Relaxed surfaces of V5B4Nb2SiMn (Imm2)

Miller indices refer to the conventional cell with roughly a = 3.1 Å, b = 3.0 Å, c = 31.6 Å. A slab's termination, or an adsorbate's site, needn't be the most stable one. Unless it was free, the lattice is the bulk crystal's, which may come from another functional.

A (001) slab (16 B, 4 Mn, 8 Nb, 4 Si and 20 V atoms, net moment 0.2 μB), relaxed in r2SCAN with the first 42 atoms held:
52
Lattice="2.9654 0 0 0 6.0767 0 0 0 47.605" pbc="T T F"
B 1.483 1.519 11.589
B 1.483 4.557 11.589
B 0 1.519 12.601
B 0 4.557 12.601
V 1.483 0 13.279
V 1.483 3.038 13.279
V 0 1.519 14.931
V 0 4.557 14.931
B 1.483 0 15.609
B 1.483 3.038 15.609
B 0 0 16.591
B 0 3.038 16.591
V 1.483 1.519 17.284
V 1.483 4.557 17.284
Mn 0 0 18.877
Mn 0 3.038 18.877
V 1.483 1.519 20.262
V 1.483 4.557 20.262
Nb 0 0 22.079
Nb 0 3.038 22.079
Si 1.483 1.519 23.803
Si 1.483 4.557 23.803
Nb 0 0 25.483
Nb 0 3.038 25.483
V 1.483 1.519 27.376
V 1.483 4.557 27.376
B 0 0 28.002
B 0 3.038 28.002
B 1.483 0 29.014
B 1.483 3.038 29.014
V 0 1.519 29.691
V 0 4.557 29.691
V 1.483 0 31.343
V 1.483 3.038 31.343
B 0 1.519 32.022
B 0 4.557 32.022
B 1.483 1.519 33.003
B 1.483 4.557 33.003
V 0 0 33.697
V 0 3.038 33.697
Mn 1.483 1.519 35.29
Mn 1.483 4.557 35.29
Si 0 0 7.922
Nb 1.483 1.675 9.143
Nb 1.483 4.402 9.143
V 0 0 10.883
V 0 3.038 10.991
V 0 0 36.59
V 0 3.038 36.755
Nb 1.483 1.374 38.395
Nb 1.483 4.702 38.395
Si 0 3.038 39.667

A (001) slab (16 B, 4 Mn, 8 Nb, 4 Si and 20 V atoms, net moment 1.5 μB), relaxed in r2SCAN with the first 40 atoms held:
52
Lattice="3.0383 0 0 0 5.9308 0 0 0 45.8817" pbc="T T F"
B 1.519 1.483 11.589
B 1.519 4.448 11.589
B 1.519 0 12.601
B 1.519 2.965 12.601
V 0 1.483 13.279
V 0 4.448 13.279
V 1.519 0 14.931
V 1.519 2.965 14.931
B 0 1.483 15.609
B 0 4.448 15.609
B 0 0 16.591
B 0 2.965 16.591
V 1.519 1.483 17.284
V 1.519 4.448 17.284
Mn 0 0 18.877
Mn 0 2.965 18.877
V 1.519 1.483 20.262
V 1.519 4.448 20.262
Nb 0 0 22.079
Nb 0 2.965 22.079
Si 1.519 1.483 23.803
Si 1.519 4.448 23.803
Nb 0 0 25.483
Nb 0 2.965 25.483
V 1.519 1.483 27.376
V 1.519 4.448 27.376
B 0 0 28.002
B 0 2.965 28.002
B 0 1.483 29.014
B 0 4.448 29.014
V 1.519 0 29.691
V 1.519 2.965 29.691
V 0 1.483 31.343
V 0 4.448 31.343
B 1.519 0 32.022
B 1.519 2.965 32.022
B 1.519 1.483 33.003
B 1.519 4.448 33.003
V 0 0 33.697
V 0 2.965 33.697
Si 0 5.568 7.068
Si 0 3.178 7.729
Nb 1.519 1.395 8.92
Nb 1.519 4.58 9.257
V 0 2.947 10.893
V 0 0.004 10.958
Mn 1.513 1.483 35.281
Mn 1.525 4.448 35.281
V 0 0 36.687
V 0 2.965 36.687
Nb 1.35 1.483 38.366
Nb 1.688 4.448 38.366
